Relaxed point defects in ScNa3Ge2Se6 (P312)

Each is one defect in a periodic cell, named by the atoms that it adds and removes. Nearby atoms may have rearranged, and its site needn't be the most stable one. Unless it was free, the lattice is the bulk crystal's, which may come from another functional.

Ge in place of one Se atom (Ge9Na12Sc4Se23, charge +1, atomic moments summing to 0.5 μB), relaxed in r2SCAN+rVV10:
48
Lattice="-6.7807 0 7.486 -6.7807 0 -7.486 0 -11.7446 0" pbc="T T T"
Se -8.077 -1.891 -5.581
Se -7.759 -9.624 -5.547
Ge -6.798 -11.731 -4.971
Na -6.772 -3.84 -3.795
Na -3.412 -9.901 -3.665
Sc -3.422 -1.924 -3.734
Sc -6.685 -8.041 -3.569
Ge -10.086 -5.88 -2.865
Ge -6.829 -0.041 -2.571
Ge -3.493 -5.752 -2.416
Se -8.909 -7.8 -2.089
Se -9.147 -3.834 -2.136
Se -5.813 -5.983 -1.998
Se -5.546 -1.922 -1.997
Se -9.103 -0.163 -2.011
Se -5.749 -9.778 -1.854
Se -2.432 -3.721 -1.921
Se -2.291 -0.132 -1.911
Se -2.199 -7.458 -1.316
Na -13.352 -3.667 -0.104
Na -10.081 -9.895 -0.007
Na -13.03 -7.953 0.009
Na -6.91 -7.822 0.028
Na -6.857 -3.877 -0.005
Na -10.14 -2.019 -0.042
Na -3.502 -1.952 0.028
Na -3.407 -9.848 0.111
Ge -1.464 -5.987 0.675
Se -11.298 -0.161 1.936
Se -4.79 -7.844 1.963
Se -11.177 -3.867 2.016
Se -4.575 -3.795 1.966
Se -8.102 -1.881 1.987
Se -4.56 -0.115 1.953
Se -7.895 -9.654 2.081
Se -7.896 -6.004 2.061
Se -11.378 -7.827 2.184
Ge -3.44 -5.899 2.171
Ge -6.836 -11.72 2.561
Ge -10.145 -5.886 2.679
Na -3.391 -9.81 3.693
Sc -3.437 -1.979 3.662
Sc -6.711 -7.81 3.764
Na -6.841 -3.885 3.776
Ge -6.803 -11.74 4.946
Se -5.554 -6.005 5.414
Se -5.731 -9.704 5.464
Se -5.494 -1.881 5.471

Ge in place of one Se atom (Ge9Na12Sc4Se23, charge +3, atomic moments summing to 0.6 μB), relaxed in r2SCAN+rVV10:
48
Lattice="-6.7807 0 7.486 -6.7807 0 -7.486 0 -11.7446 0" pbc="T T T"
Se -7.713 -9.579 -5.536
Se -8.046 -1.899 -5.532
Ge -6.722 -0.038 -4.953
Na -3.361 -9.876 -3.66
Na -6.702 -3.827 -3.735
Sc -6.588 -8.033 -3.479
Ge -10.076 -5.8 -2.669
Ge -6.788 -0.019 -2.533
Ge -3.461 -5.751 -2.412
Se -8.919 -7.773 -2.133
Se -9.094 -3.769 -2.079
Se -5.499 -1.893 -1.97
Se -2.233 -0.171 -1.953
Se -9.06 -0.111 -1.979
Se -5.766 -5.978 -1.946
Se -2.386 -3.758 -1.851
Se -5.719 -9.773 -1.79
Se -2.199 -7.648 -1.57
Na -13.443 -3.661 -0.082
Na -3.395 -10.135 -0.047
Na -10.081 -9.885 0.034
Na -12.983 -7.831 -0.05
Na -6.968 -7.778 0.011
Na -6.878 -3.854 -0.008
Na -10.136 -2.002 -0.011
Na -3.422 -1.89 0.017
Ge -2.215 -7.352 1.031
Se -4.618 -7.699 1.752
Se -4.601 -3.633 1.932
Se -11.239 -0.163 1.949
Se -11.14 -3.876 2.019
Se -8.065 -1.853 1.979
Se -4.514 -0.078 1.967
Se -7.801 -9.597 2.082
Se -7.832 -6 2.112
Se -11.399 -7.787 2.177
Ge -3.468 -5.582 2.381
Ge -6.797 -11.7 2.554
Ge -10.107 -5.884 2.682
Na -3.368 -9.804 3.684
Sc -3.398 -1.861 3.725
Sc -6.734 -7.833 3.823
Na -6.853 -3.825 3.803
Sc -10.154 -1.948 3.756
Ge -6.75 -11.73 4.936
Se -5.579 -5.943 5.415
Se -5.689 -9.676 5.454
Se -5.459 -1.865 5.495

Ge in place of one Se atom (Ge9Na12Sc4Se23, charge -1, atomic moments summing to 0.5 μB), loosely relaxed in r2SCAN+rVV10:
48
Lattice="-6.7807 0 7.486 -6.7807 0 -7.486 0 -11.7446 0" pbc="T T T"
Ge -7.917 -6.209 -5.657
Ge -6.953 -11.664 -5.533
Se -8.057 -8.712 -5.507
Se -8.058 -2.191 -5.471
Sc -3.431 -1.933 -3.773
Na -3.406 -9.845 -3.682
Na -6.714 -3.949 -3.683
Sc -6.671 -7.826 -3.476
Ge -6.841 -11.724 -3.005
Ge -10.174 -5.895 -2.677
Ge -3.369 -5.836 -2.503
Se -5.549 -1.819 -2.12
Se -9.067 -0.161 -2.121
Se -5.798 -9.78 -1.963
Se -9.164 -3.858 -2.005
Se -2.368 -3.781 -1.951
Se -8.94 -7.762 -1.884
Se -2.124 -7.754 -1.896
Se -2.267 -0.163 -1.936
Se -5.643 -5.951 -1.825
Na -13.216 -7.877 -0.114
Na -10.121 -9.944 -0.003
Na -3.437 -9.706 0.039
Na -6.862 -7.879 0.046
Na -6.824 -3.835 -0.012
Na -3.438 -2.011 0.027
Na -10.13 -1.915 -0.039
Se -7.861 -9.739 2.022
Se -4.849 -7.812 2.015
Se -7.911 -6 2.002
Se -11.185 -3.833 1.952
Se -4.584 -3.839 1.991
Se -8.026 -1.923 1.962
Se -11.252 -0.176 1.971
Se -4.465 -0.117 1.951
Se -11.403 -7.81 2.103
Ge -3.479 -5.907 2.372
Ge -6.76 -0.022 2.543
Ge -10.176 -5.866 2.587
Na -3.388 -9.727 3.737
Sc -3.35 -2.018 3.684
Sc -6.851 -7.841 3.773
Na -6.833 -3.916 3.762
Ge -6.773 -0.052 4.94
Se -5.73 -9.742 5.471
Se -5.683 -6.005 5.46
Se -5.499 -1.948 5.501
Na -6.721 -3.885 7.418

Se in place of one Na atom (Ge8Na11Sc4Se25, charge +1), loosely relaxed in r2SCAN+rVV10:
48
Lattice="-6.7807 0 7.486 -6.7807 0 -7.486 0 -11.7446 0" pbc="T T T"
Se -7.905 -6.184 -5.631
Se -8.046 -1.933 -5.531
Se -7.628 -9.722 -5.337
Ge -6.688 -0.127 -4.909
Na -6.787 -3.93 -3.783
Na -10.097 -9.746 -3.748
Sc -6.683 -7.746 -3.694
Sc -10.158 -1.988 -3.73
Ge -10.157 -5.878 -2.558
Ge -3.4 -5.698 -2.6
Ge -6.765 -11.742 -2.516
Se -2.2 -7.728 -2.231
Se -5.734 -9.689 -1.969
Se -8.855 -7.777 -1.992
Se -9.135 -3.825 -1.982
Se -2.31 -3.746 -1.962
Se -5.509 -1.917 -1.969
Se -9.065 -0.116 -1.981
Se -2.351 -0.129 -1.984
Se -5.648 -5.941 -1.938
Se -0.775 -8.728 -0.242
Na -3.522 -9.882 -0.008
Na -10.101 -9.674 0.049
Na -6.749 -7.824 0.007
Na -13.513 -4.083 0.006
Na -6.763 -3.861 0.006
Na -10.093 -1.958 -0.011
Na -3.412 -1.936 0.016
Se -11.461 -7.697 1.936
Se -7.871 -5.954 1.932
Se -11.181 -3.771 1.934
Se -11.222 -0.167 1.931
Se -7.779 -9.667 2.01
Se -4.64 -7.813 2.006
Se -4.376 -3.828 1.965
Se -7.996 -1.889 2.01
Se -4.469 -0.115 2.038
Ge -3.353 -5.884 2.541
Ge -10.168 -5.829 2.49
Ge -6.759 -11.706 2.58
Na -10.229 -9.803 3.659
Sc -6.765 -7.705 3.673
Sc -10.154 -1.955 3.723
Na -6.709 -3.926 3.765
Ge -6.857 -0.095 4.979
Se -5.639 -6.087 5.53
Se -5.499 -1.923 5.557
Se -5.938 -9.715 5.757

Se in place of one Na atom (Ge8Na11Sc4Se25, charge +3), relaxed in r2SCAN+rVV10:
48
Lattice="-6.7807 0 7.486 -6.7807 0 -7.486 0 -11.7446 0" pbc="T T T"
Se -7.895 -6.025 -5.551
Se -8.05 -1.837 -5.574
Se -7.816 -9.648 -5.506
Ge -6.824 -11.685 -4.937
Na -6.853 -3.898 -3.781
Se -3.405 -9.791 -3.737
Sc -6.886 -7.762 -3.742
Sc -3.401 -2.103 -3.737
Ge -3.482 -5.86 -2.554
Ge -6.75 -0.07 -2.565
Ge -10.17 -5.877 -2.538
Se -5.589 -9.714 -2.099
Se -2.247 -7.918 -2.104
Se -2.37 -0.011 -2.086
Se -8.912 -7.815 -1.967
Se -5.738 -5.99 -1.975
Se -9.186 -3.814 -1.977
Se -5.506 -1.97 -2.004
Se -2.343 -3.884 -1.942
Se -9.012 -0.124 -1.937
Na -10.191 -9.794 -0.11
Na -0.006 -7.885 0.004
Na -6.795 -7.779 0.013
Na -6.795 -3.886 0.005
Na -0.013 -3.912 0.005
Na -10.124 -1.967 0.018
Na -3.449 -1.962 -0.01
Na -3.391 -9.795 0.128
Se -11.24 -3.882 1.945
Se -4.567 -0.131 1.946
Se -4.669 -7.811 1.978
Se -7.84 -5.986 1.991
Se -4.385 -3.812 1.979
Se -8.075 -1.971 2.018
Se -7.982 -9.715 2.105
Se -11.332 -7.916 2.113
Se -11.206 -0.006 2.101
Ge -3.409 -5.878 2.548
Ge -10.098 -5.859 2.557
Ge -6.828 -0.071 2.573
Na -3.4 -9.822 3.745
Sc -3.398 -1.953 3.748
Sc -6.697 -7.763 3.754
Na -6.717 -3.898 3.789
Ge -6.756 -11.689 4.947
Se -5.765 -9.65 5.513
Se -5.681 -6.024 5.569
Se -5.527 -1.841 5.584

Se in place of one Na atom (Ge8Na11Sc4Se25, charge -1), relaxed in r2SCAN+rVV10:
48
Lattice="-6.7807 0 7.486 -6.7807 0 -7.486 0 -11.7446 0" pbc="T T T"
Na -6.787 -7.845 -7.468
Se -7.845 -9.7 -5.508
Se -7.837 -5.995 -5.541
Se -8.04 -1.878 -5.465
Ge -6.737 -11.696 -4.923
Na -6.759 -3.935 -3.782
Sc -6.75 -7.845 -3.712
Se -4.658 -9.165 -3.59
Ge -10.132 -5.917 -2.542
Ge -3.389 -5.898 -2.542
Ge -6.785 -0.088 -2.504
Se -9.104 -3.855 -2
Se -2.375 -3.812 -2.03
Se -5.501 -1.999 -2.012
Se -9.088 -0.206 -1.983
Se -2.296 -0.145 -2.002
Se -8.901 -7.841 -1.937
Se -2.018 -7.702 -1.916
Se -5.674 -5.965 -1.936
Se -5.877 -9.909 -1.482
Na -3.258 -9.8 -0.072
Na -10.173 -2.057 -0.052
Na -6.739 -3.89 0.003
Na -0.019 -3.914 -0.017
Na -3.348 -1.962 -0.019
Na -10.082 -9.904 0.061
Na -6.829 -7.703 0.064
Se -11.304 -7.705 1.679
Se -8.037 -1.888 1.941
Se -11.301 -0.266 1.857
Se -7.807 -9.669 2.009
Se -4.629 -7.806 1.973
Se -7.814 -5.95 2.032
Se -4.366 -3.854 1.964
Se -11.159 -3.829 1.953
Se -4.487 -0.173 1.966
Ge -6.776 -11.713 2.533
Ge -10.122 -5.863 2.533
Ge -3.34 -5.911 2.549
Na -3.396 -9.819 3.744
Sc -3.392 -1.992 3.725
Sc -10.161 -1.916 3.701
Sc -6.786 -7.857 3.769
Na -6.75 -3.905 3.751
Ge -6.801 -0.015 4.926
Se -5.751 -9.725 5.537
Se -5.63 -6.032 5.529
Se -5.522 -1.938 5.48

Se in place of one Na atom (Ge8Na11Sc4Se25, charge -3), loosely relaxed in r2SCAN+rVV10:
48
Lattice="-6.7807 0 7.486 -6.7807 0 -7.486 0 -11.7446 0" pbc="T T T"
Se -7.788 -9.712 -5.469
Se -7.839 -6.025 -5.506
Se -7.891 -1.969 -5.424
Ge -6.687 -11.733 -4.884
Na -10.153 -9.8 -3.71
Sc -6.742 -7.852 -3.669
Na -6.755 -3.973 -3.681
Se -4.647 -9.156 -3.541
Ge -10.155 -5.89 -2.543
Ge -3.385 -5.904 -2.477
Ge -6.756 -0.117 -2.448
Se -2.216 -0.166 -2.166
Se -9.089 -3.865 -1.988
Se -2.37 -3.826 -1.966
Se -8.92 -7.824 -1.93
Se -5.679 -5.99 -1.867
Se -5.472 -2.012 -1.926
Se -9.051 -0.223 -1.917
Se -2.016 -7.682 -1.815
Se -5.873 -9.911 -1.423
Na -3.181 -9.908 -0.087
Na -13.495 -7.909 0
Na -6.784 -3.858 0.048
Na -10.239 -2.135 -0.035
Na -3.2 -1.861 -0.014
Na -10.115 -9.886 0.066
Na -6.932 -7.726 0.154
Ge -6.787 -11.666 1.668
Se -11.317 -7.695 1.743
Se -11.267 -0.246 1.845
Se -4.333 -3.847 1.906
Se -4.636 -7.812 1.954
Se -11.295 -3.882 2.017
Se -8.146 -2.117 2.016
Se -4.192 -0.126 2.022
Se -7.825 -5.855 2.064
Se -8.044 -9.473 2.172
Ge -3.36 -5.912 2.537
Ge -10.123 -5.837 2.584
Sc -10.102 -1.926 3.686
Sc -3.391 -1.935 3.68
Sc -6.825 -7.89 3.75
Na -6.714 -3.887 3.783
Ge -6.791 -11.73 4.305
Se -5.498 -1.847 5.313
Se -5.785 -9.744 5.371
Se -5.636 -5.996 5.563
Na -6.77 -3.91 7.447

Se in place of one Na atom (Ge8Na11Sc4Se25, charge +2, atomic moments summing to 0.7 μB), relaxed in r2SCAN+rVV10:
48
Lattice="-6.7807 0 7.486 -6.7807 0 -7.486 0 -11.7446 0" pbc="T T T"
Se -8.152 -1.878 -5.581
Se -7.808 -9.659 -5.513
Se -7.883 -6.032 -5.52
Ge -6.847 -0.005 -5.026
Na -6.823 -3.915 -3.802
Na -10.172 -9.804 -3.73
Se -3.38 -9.818 -3.696
Sc -6.84 -7.787 -3.725
Ge -6.763 -0.074 -2.644
Ge -10.136 -5.87 -2.528
Ge -3.405 -5.799 -2.47
Se -5.588 -9.744 -2.113
Se -2.394 -0.011 -2.117
Se -5.693 -5.997 -1.955
Se -9.14 -3.8 -2.017
Se -2.366 -3.737 -1.977
Se -5.527 -1.97 -2.049
Se -9.022 -0.125 -1.976
Se -8.889 -7.813 -1.949
Se -2.073 -7.65 -1.837
Na -10.134 -2.026 -0.052
Na -10.2 -9.863 -0.048
Na -6.771 -7.803 0.025
Na -6.798 -3.916 -0.012
Na -0.06 -3.907 0.003
Na -3.522 -1.93 -0.019
Na -3.349 -9.72 0.083
Na -13.448 -7.856 0.081
Se -11.355 -0.253 1.848
Se -11.21 -3.935 1.909
Se -4.581 -0.1 1.946
Se -4.681 -7.819 2.027
Se -7.833 -6.001 2.022
Se -4.418 -3.842 1.982
Se -8.082 -1.934 1.967
Se -7.997 -9.681 2.151
Se -11.303 -7.938 2.175
Ge -10.09 -5.885 2.63
Ge -3.405 -5.893 2.562
Ge -6.845 -0.036 2.56
Sc -10.242 -2.052 3.645
Sc -3.433 -1.953 3.734
Sc -6.736 -7.74 3.843
Na -6.761 -3.899 3.776
Ge -6.778 -11.698 4.934
Se -5.775 -9.671 5.539
Se -5.561 -1.868 5.549
Se -5.626 -6.004 5.607

Se in place of one Na atom (Ge8Na11Sc4Se25, charge -2, atomic moments summing to 0.7 μB), relaxed in r2SCAN+rVV10:
48
Lattice="-6.7807 0 7.486 -6.7807 0 -7.486 0 -11.7446 0" pbc="T T T"
Se -7.814 -9.713 -5.498
Se -7.837 -6.014 -5.526
Se -7.948 -1.938 -5.454
Ge -6.704 -11.722 -4.921
Na -10.151 -9.811 -3.726
Sc -6.746 -7.858 -3.69
Na -6.749 -3.959 -3.73
Se -4.642 -9.148 -3.597
Ge -10.145 -5.903 -2.552
Ge -3.386 -5.903 -2.517
Ge -6.768 -0.098 -2.496
Se -2.247 -0.157 -2.084
Se -9.098 -3.86 -2.009
Se -2.371 -3.823 -2.002
Se -5.474 -1.992 -1.978
Se -9.062 -0.22 -1.958
Se -8.911 -7.829 -1.94
Se -2.017 -7.693 -1.873
Se -5.675 -5.984 -1.906
Se -5.887 -9.898 -1.477
Na -3.227 -9.861 -0.096
Na -10.099 -9.894 0.041
Na -13.538 -7.878 0.005
Na -6.755 -3.87 0.011
Na -10.19 -2.102 -0.049
Na -3.263 -1.918 -0.02
Na -6.887 -7.718 0.108
Se -11.3 -7.7 1.699
Se -11.27 -0.255 1.842
Se -4.35 -3.853 1.925
Se -4.63 -7.819 1.956
Se -7.814 -5.883 2.041
Se -11.234 -3.857 1.976
Se -8.083 -2.032 1.978
Se -4.307 -0.143 1.983
Se -7.96 -9.54 2.092
Ge -6.773 -11.687 2.19
Ge -3.351 -5.916 2.534
Ge -10.118 -5.844 2.552
Sc -6.806 -7.872 3.744
Sc -3.384 -1.961 3.68
Sc -10.12 -1.924 3.676
Na -6.72 -3.899 3.778
Ge -6.784 0.001 4.651
Se -5.501 -1.886 5.4
Se -5.759 -9.733 5.453
Se -5.632 -6.018 5.542
Na -6.776 -3.916 7.449

Se in place of one Sc atom (Ge8Na12Sc3Se25, charge -1), relaxed in r2SCAN+rVV10:
48
Lattice="-6.7807 0 7.486 -6.7807 0 -7.486 0 -11.7446 0" pbc="T T T"
Se -8.048 -1.746 -5.478
Se -7.773 -9.56 -5.403
Ge -6.766 -11.619 -4.763
Na -6.865 -4.185 -3.996
Sc -3.431 -1.969 -3.765
Na -10.167 -9.781 -3.709
Se -6.749 -7.764 -3.684
Sc -10.153 -1.952 -3.746
Na -3.636 -9.748 -3.533
Ge -10.053 -5.886 -2.744
Ge -3.361 -5.881 -2.568
Ge -6.712 -0.068 -2.351
Se -9.096 -3.84 -2.053
Se -5.595 -2.156 -2.129
Se -8.8 -7.806 -2.046
Se -2.09 -7.788 -2.011
Se -2.386 -3.795 -2.033
Se -2.292 -0.168 -1.964
Se -5.641 -6.001 -1.949
Se -9.063 -0.159 -1.945
Se -5.59 -10.19 -1.229
Na -10.151 -9.882 0.047
Na -6.737 -7.908 -0.035
Na -13.522 -7.753 0.027
Na -6.837 -3.907 -0.001
Na -10.164 -1.964 -0.016
Na -3.526 -1.978 -0.018
Na -3.154 -9.849 0.126
Se -1.377 -5.644 1.234
Se -4.648 -7.78 1.944
Se -11.182 -3.841 1.905
Se -7.873 -9.683 2.045
Se -11.407 -7.804 1.956
Se -7.878 -6.025 1.95
Se -4.558 -3.754 2.032
Se -8.062 -1.886 1.968
Se -11.295 -0.106 2.016
Se -4.483 -0.127 2.04
Ge -3.373 -5.798 2.322
Ge -6.788 -11.716 2.543
Ge -10.17 -5.886 2.519
Sc -6.751 -7.833 3.719
Na -6.825 -3.931 3.762
Ge -6.792 -0.009 4.934
Se -5.538 -6.058 5.428
Se -5.773 -9.699 5.534
Se -5.499 -1.909 5.495
Na -6.813 -3.596 7.399

Se in place of one Sc atom (Ge8Na12Sc3Se25, charge -3), relaxed in r2SCAN+rVV10:
48
Lattice="-6.7807 0 7.486 -6.7807 0 -7.486 0 -11.7446 0" pbc="T T T"
Na -6.727 -7.845 -7.388
Se -7.857 -10.057 -6.098
Se -7.965 -2.068 -5.392
Ge -6.816 -0.019 -5.005
Na -9.924 -9.768 -3.873
Na -3.551 -9.693 -3.785
Na -6.803 -4.534 -3.838
Sc -10.129 -2.025 -3.771
Se -8.02 -7.585 -3.549
Ge -6.71 -11.679 -2.573
Ge -3.366 -5.86 -2.512
Ge -10.345 -5.721 -2.421
Se -2.282 -3.764 -2.112
Se -5.545 -1.974 -2.094
Se -2.1 -7.827 -2.029
Se -2.293 -0.154 -2.027
Se -9.021 -0.097 -2.012
Se -9.1 -3.775 -1.921
Se -5.677 -9.773 -1.814
Se -5.447 -5.783 -1.56
Se -9.195 -7.633 -1.476
Na -3.483 -9.897 -0.053
Na -10.168 -9.995 -0.002
Na -6.681 -7.8 -0.017
Na -3.375 -2.131 0.039
Na -10.114 -1.932 -0.003
Na -6.601 -3.799 0.15
Se -1.366 -5.704 1.21
Se -11.166 -7.79 1.657
Se -11.155 -3.861 1.948
Se -8.012 -1.867 1.949
Se -7.792 -9.678 1.984
Se -7.785 -5.935 2.041
Se -11.261 -0.17 1.965
Se -4.45 -0.148 1.962
Se -4.635 -7.824 2.071
Se -4.371 -3.879 2.215
Ge -6.727 -11.711 2.538
Ge -10.121 -5.935 2.531
Ge -3.061 -6.152 2.712
Na -6.741 -3.806 3.736
Sc -10.197 -1.984 3.71
Sc -6.762 -7.79 3.759
Ge -6.779 -11.692 4.933
Se -5.681 -9.671 5.47
Se -5.475 -1.829 5.541
Se -5.859 -5.872 5.566
Na -6.749 -3.647 7.413

Se in place of one Sc atom (Ge8Na12Sc3Se25, charge -5), loosely relaxed in r2SCAN+rVV10:
48
Lattice="-6.7807 0 7.486 -6.7807 0 -7.486 0 -11.7446 0" pbc="T T T"
Na -6.751 -7.836 -7.415
Se -7.98 -5.778 -5.792
Se -8.053 -1.874 -5.274
Ge -6.812 -11.529 -4.913
Se -7.58 -9.305 -4.768
Na -10.023 -9.706 -3.723
Na -6.808 -4.178 -3.709
Sc -3.44 -1.989 -3.722
Na -3.751 -9.62 -3.601
Sc -10.152 -1.896 -3.612
Ge -10.171 -5.887 -2.5
Ge -3.403 -5.834 -2.505
Ge -6.671 -0.019 -2.443
Se -2.534 -0.178 -2.136
Se -2.1 -7.759 -1.992
Se -2.291 -3.784 -1.981
Se -5.585 -2.12 -1.996
Se -9.138 -3.819 -1.894
Se -9.035 -0.13 -1.864
Se -9.015 -7.725 -1.78
Se -5.564 -5.902 -1.724
Se -5.624 -10.016 -1.342
Na -10.3 -9.74 -0.026
Na -6.82 -7.822 -0.02
Na -0.036 -3.754 0.017
Na -3.418 -1.892 0.044
Se -0.326 -10.73 0.137
Na -6.727 -3.862 0.072
Na -10.168 -1.91 0.08
Na -3.116 -9.845 0.173
Se -11.276 -7.738 1.812
Se -4.619 -7.694 1.91
Se -7.835 -5.856 1.983
Se -11.231 -3.832 1.96
Se -7.88 -9.653 2.117
Se -4.457 -3.719 2.088
Se -8.019 -1.834 2.079
Se -11.233 -0.137 2.119
Se -4.497 -0.104 2.164
Ge -10.158 -5.88 2.537
Ge -3.345 -5.79 2.538
Ge -6.801 -11.646 2.875
Sc -6.755 -7.747 3.703
Na -6.773 -3.812 3.775
Se -5.543 -9.437 5.146
Ge -6.855 -11.612 5.379
Se -5.72 -5.859 5.493
Se -5.513 -1.907 5.571

Se in place of one Sc atom (Ge8Na12Sc3Se25, charge -2, atomic moments summing to 0.6 μB), loosely relaxed in r2SCAN+rVV10:
48
Lattice="-6.7807 0 7.486 -6.7807 0 -7.486 0 -11.7446 0" pbc="T T T"
Na -6.755 -7.797 -7.425
Se -7.971 -5.709 -5.966
Se -7.866 -9.879 -5.822
Se -7.988 -1.964 -5.437
Ge -6.784 -11.726 -4.922
Na -3.591 -9.634 -3.774
Na -6.733 -4.18 -3.776
Sc -10.126 -1.998 -3.754
Se -7.962 -7.911 -3.668
Ge -3.421 -5.873 -2.564
Ge -6.694 -11.701 -2.499
Ge -10.233 -5.818 -2.488
Se -2.308 -3.804 -2.092
Se -5.534 -1.997 -2.08
Se -2.112 -7.789 -2.012
Se -9.021 -0.139 -1.995
Se -2.288 -0.139 -2.016
Se -9.116 -3.811 -1.949
Se -5.645 -9.834 -1.702
Se -5.552 -5.848 -1.715
Se -9.074 -7.695 -1.542
Na -10.118 -9.996 0.022
Na -3.395 -9.892 -0.011
Na -6.653 -7.796 0.004
Na -3.377 -2.076 -0.015
Na -10.139 -1.95 -0.007
Na -6.662 -3.867 0.074
Se -11.156 -7.78 1.576
Se -11.142 -3.843 1.931
Se -8.024 -1.874 1.948
Se -7.792 -9.676 1.986
Se -4.63 -7.814 2.032
Se -7.789 -5.936 2.027
Se -4.467 -0.187 1.966
Se -11.265 -0.146 1.978
Se -4.392 -3.861 2.112
Ge -6.748 -11.717 2.535
Ge -10.132 -5.937 2.486
Ge -3.229 -5.977 2.576
Na -3.36 -9.829 3.711
Sc -6.782 -7.792 3.744
Na -6.75 -3.838 3.735
Sc -10.174 -1.988 3.714
Ge -6.781 -11.707 4.927
Se -5.734 -9.673 5.512
Se -5.747 -5.918 5.505
Se -5.48 -1.857 5.512
Na -6.753 -3.707 7.392

Se in place of one Sc atom (Ge8Na12Sc3Se25, charge -4, atomic moments summing to 0.7 μB), loosely relaxed in r2SCAN+rVV10:
48
Lattice="-6.7807 0 7.486 -6.7807 0 -7.486 0 -11.7446 0" pbc="T T T"
Se -7.981 -5.792 -5.799
Se -8.058 -1.89 -5.294
Ge -6.784 -11.602 -4.869
Se -7.617 -9.338 -4.791
Na -10.099 -9.75 -3.738
Na -6.801 -4.183 -3.711
Sc -3.415 -1.99 -3.711
Na -3.694 -9.6 -3.628
Sc -10.154 -1.919 -3.618
Ge -10.149 -5.913 -2.534
Ge -3.412 -5.828 -2.501
Ge -6.676 -0.044 -2.416
Se -2.492 -0.137 -2.068
Se -2.098 -7.745 -1.988
Se -2.289 -3.784 -1.972
Se -5.556 -2.108 -1.984
Se -8.984 -7.788 -1.881
Se -9.147 -3.838 -1.902
Se -9.032 -0.147 -1.875
Se -5.57 -5.903 -1.717
Se -5.652 -9.966 -1.445
Na -10.267 -9.745 -0.012
Na -6.838 -7.819 -0.027
Na -13.499 -7.743 0.037
Na -0.026 -3.772 0.019
Na -3.209 -9.803 0.148
Na -6.721 -3.87 0.071
Na -10.149 -1.925 0.088
Na -3.402 -1.91 0.058
Se -0.372 -10.577 0.288
Se -11.261 -7.735 1.784
Se -4.639 -7.704 1.933
Se -7.839 -5.866 1.988
Se -11.215 -3.819 1.977
Se -7.863 -9.657 2.104
Se -4.463 -3.724 2.094
Se -8.014 -1.836 2.086
Se -11.213 -0.134 2.13
Se -4.506 -0.118 2.15
Ge -10.163 -5.88 2.545
Ge -3.347 -5.795 2.519
Ge -6.799 -11.654 2.85
Sc -6.78 -7.737 3.693
Na -6.773 -3.813 3.791
Se -5.588 -9.463 5.231
Ge -6.858 -11.592 5.331
Se -5.695 -5.885 5.472
Se -5.524 -1.857 5.618

Se in place of one Ge atom (Ge7Na12Sc4Se25, charge +2), loosely relaxed in r2SCAN+rVV10:
48
Lattice="-6.7807 0 7.486 -6.7807 0 -7.486 0 -11.7446 0" pbc="T T T"
Se -7.65 -9.611 -5.456
Se -7.806 -6.303 -5.524
Se -6.783 -0.058 -5.103
Na -6.849 -4.083 -3.783
Sc -6.65 -7.808 -3.601
Sc -10.311 -1.901 -3.563
Ge -6.789 -0.018 -2.597
Ge -10.141 -5.871 -2.48
Ge -3.348 -5.814 -2.528
Se -5.634 -1.987 -2.172
Se -5.722 -9.779 -2.002
Se -9.06 -0.07 -2.049
Se -2.319 -0.06 -1.985
Se -8.865 -7.782 -1.94
Se -2.07 -7.712 -1.941
Se -5.621 -6.006 -1.881
Se -9.178 -3.799 -1.932
Se -2.39 -3.746 -1.914
Na -3.656 -1.73 -0.177
Na -13.393 -7.874 -0.072
Na -6.949 -3.916 -0.06
Na -10.142 -9.67 0.003
Na -3.312 -9.711 0.018
Na -6.785 -7.844 0.02
Na -10.226 -1.911 0.01
Se -3.947 -3.8 1.862
Se -1.875 -2.543 1.898
Se -8.086 -1.851 1.944
Se -7.809 -9.662 1.968
Se -4.667 -7.755 1.956
Se -11.381 -7.731 2.026
Se -7.844 -5.951 1.973
Se -11.219 -3.777 1.983
Se -4.512 -0.144 2.01
Se -11.215 -0.042 2.049
Ge -6.798 -11.703 2.555
Ge -3.249 -6.026 2.62
Ge -10.139 -5.801 2.561
Na -3.389 -9.726 3.714
Sc -6.788 -7.821 3.744
Na -10.096 -9.68 3.785
Na -6.863 -3.872 3.782
Sc -10.135 -1.972 3.762
Ge -6.817 -11.716 4.944
Se -5.721 -9.706 5.487
Se -5.659 -5.992 5.472
Se -5.614 -1.918 5.577
Na -6.795 -4.071 7.462

Se in place of one Ge atom (Ge7Na12Sc4Se25, charge -2), loosely relaxed in r2SCAN+rVV10:
48
Lattice="-6.7807 0 7.486 -6.7807 0 -7.486 0 -11.7446 0" pbc="T T T"
Se -6.865 -0.1 -5.77
Se -8.271 -2.195 -5.633
Se -7.928 -9.534 -5.476
Se -7.871 -5.992 -5.475
Na -6.792 -3.86 -3.788
Sc -10.155 -1.923 -3.696
Sc -3.446 -1.947 -3.741
Sc -6.709 -7.885 -3.633
Ge -6.698 -11.601 -2.972
Ge -3.401 -5.832 -2.564
Ge -10.147 -5.882 -2.513
Se -5.501 -1.955 -2.105
Se -9.116 -0.177 -2.067
Se -2.11 -7.738 -1.985
Se -5.688 -5.866 -1.987
Se -2.298 -3.838 -2.005
Se -5.581 -9.471 -1.899
Se -8.895 -7.796 -1.918
Se -9.152 -3.826 -1.928
Se -2.306 -0.145 -1.934
Na -6.743 -3.806 -0.062
Na -3.524 -2.053 -0.078
Na -10.106 -9.911 -0.047
Na -3.377 -9.74 0.01
Na -6.714 -7.757 0.003
Na -0.034 -7.826 0.035
Na -0.043 -3.941 -0.009
Na -10.141 -1.89 -0.016
Se -11.182 -3.825 1.901
Se -4.507 -0.155 1.943
Se -7.769 -9.692 1.983
Se -11.437 -7.794 1.956
Se -4.654 -7.776 2.025
Se -7.892 -6.024 1.98
Se -4.487 -3.862 2.014
Se -7.986 -1.974 1.985
Se -11.037 -0.108 1.992
Ge -10.192 -5.874 2.525
Ge -3.375 -5.86 2.578
Ge -6.777 -0.031 2.559
Na -10.147 -9.762 3.766
Na -3.424 -9.819 3.776
Sc -6.784 -7.841 3.757
Na -6.784 -3.961 3.756
Ge -6.808 -0.039 4.964
Se -5.802 -9.708 5.539
Se -5.661 -6.042 5.538
Se -5.578 -1.975 5.526
